Relaxed point defects in AlN2Fe (P3m1)

Each is one defect in a periodic cell, named by the atoms that it adds and removes. Nearby atoms may have rearranged, and its site needn't be the most stable one. Unless it was free, the lattice is the bulk crystal's, which may come from another functional.

One Al vacancy (Al31Fe32N64, net moment 1 μB), relaxed in r2SCAN:
127
Lattice="-6.2344 -0.0325 -10.3059 0 0.0651 20.6117 12.4687 10.8537 10.3403" pbc="T T T"
Fe -4.667 0.902 -7.716
N -4.662 0.881 -5.689
Al -3.113 1.782 -5.138
N -3.101 1.773 -3.21
Fe -4.648 0.906 -2.54
Fe -1.512 0.917 -2.513
Fe -0.026 3.583 -2.503
Fe 1.587 6.314 -2.519
N -1.767 0.784 -0.717
N -0.003 3.85 -0.731
N -4.695 0.907 -0.546
N 1.575 6.339 -0.528
Al -3.145 1.819 0.016
Al 1.576 4.528 0.002
Al 3.124 7.214 0.046
N -3.132 1.811 1.916
N 1.569 4.501 1.909
N 3.104 7.208 1.962
N -0.04 1.789 2.169
Fe -4.641 0.921 2.601
Fe -1.532 0.922 2.605
Fe -0.025 3.61 2.599
Fe 3.079 3.621 2.608
Fe 1.583 6.319 2.621
Fe 4.702 6.326 2.638
Fe 6.214 9.047 2.633
N -4.676 0.917 4.603
N -1.574 0.911 4.637
N 0.003 3.636 4.622
N 3.12 3.621 4.623
N 1.56 6.328 4.625
N 4.677 6.321 4.646
N 6.235 9.034 4.643
Al -0.001 1.819 5.127
Al -3.125 1.811 5.175
Al 1.56 4.524 5.177
Al 4.682 4.514 5.183
Al 3.114 7.228 5.189
Al 6.233 7.231 5.197
Al 7.796 9.938 5.2
N -3.165 1.803 7.114
N -0.011 1.816 7.07
N 1.585 4.52 7.097
N 4.719 4.482 7.123
N 3.098 7.224 7.106
N 6.215 7.22 7.115
N 7.815 9.932 7.121
Fe -4.671 0.945 7.781
Fe -1.521 0.939 7.765
Fe -0.021 3.636 7.766
Fe 3.091 3.634 7.781
Fe 1.582 6.348 7.783
Fe 4.699 6.346 7.797
Fe 9.331 9.049 7.791
Fe 6.212 9.052 7.794
N -4.469 0.82 9.56
N -1.53 0.938 9.758
N 0.001 3.645 9.769
N 3.108 3.647 9.767
N 1.557 6.346 9.783
N 4.662 6.37 9.784
N 9.345 9.033 9.784
N 6.237 9.053 9.788
Al -3.093 1.848 10.3
Al 0.001 1.844 10.329
Al 1.555 4.546 10.337
Al 4.66 4.56 10.319
Al 6.236 7.249 10.34
Al 10.909 9.921 10.347
Al 7.797 9.953 10.346
Al 3.111 7.246 10.353
N -3.147 1.835 12.203
N -0.019 1.834 12.243
N 4.695 4.531 12.221
N 10.93 9.942 12.247
N 1.579 4.538 12.25
N 3.095 7.244 12.268
N 6.22 7.244 12.257
N 7.815 9.947 12.262
Fe -1.548 0.955 12.9
Fe -0.026 3.661 12.92
Fe 3.098 3.653 12.922
Fe 1.582 6.362 12.943
Fe 4.705 6.356 12.927
Fe 6.21 9.071 12.94
Fe 9.335 9.075 12.943
N -1.558 0.953 14.901
N 0.001 3.658 14.918
N 3.116 3.651 14.94
N 1.558 6.357 14.947
N 4.676 6.36 14.93
N 6.234 9.07 14.948
N 9.349 9.066 14.952
Al -0.001 1.853 15.445
Al 1.556 4.551 15.491
Al 4.681 4.556 15.483
Al 3.119 7.263 15.49
Al 6.233 7.261 15.487
Al 7.793 9.974 15.502
Al 10.91 9.968 15.511
N -0.004 1.864 17.358
N 1.555 4.534 17.422
N 4.694 4.551 17.402
N 3.102 7.257 17.407
N 6.215 7.263 17.406
N 7.799 9.992 17.432
N 10.925 9.962 17.431
Fe 3.096 3.674 18.076
Fe 4.702 6.379 18.089
Fe 6.205 9.084 18.096
Fe 9.324 9.085 18.105
N 3.126 3.682 20.065
N 4.681 6.38 20.088
N 6.236 9.074 20.087
N 9.363 9.062 20.094
Al 4.681 4.578 20.639
Al 7.801 9.961 20.635
Al 6.235 7.274 20.656
Al 10.913 9.986 20.651
N 7.802 9.992 22.54
N 4.689 4.569 22.553
N 6.217 7.273 22.57
N 10.926 9.978 22.567
Fe 9.317 9.112 23.243
N 9.353 9.101 25.251
Al 10.911 10.01 25.803
N 10.934 10.029 27.732
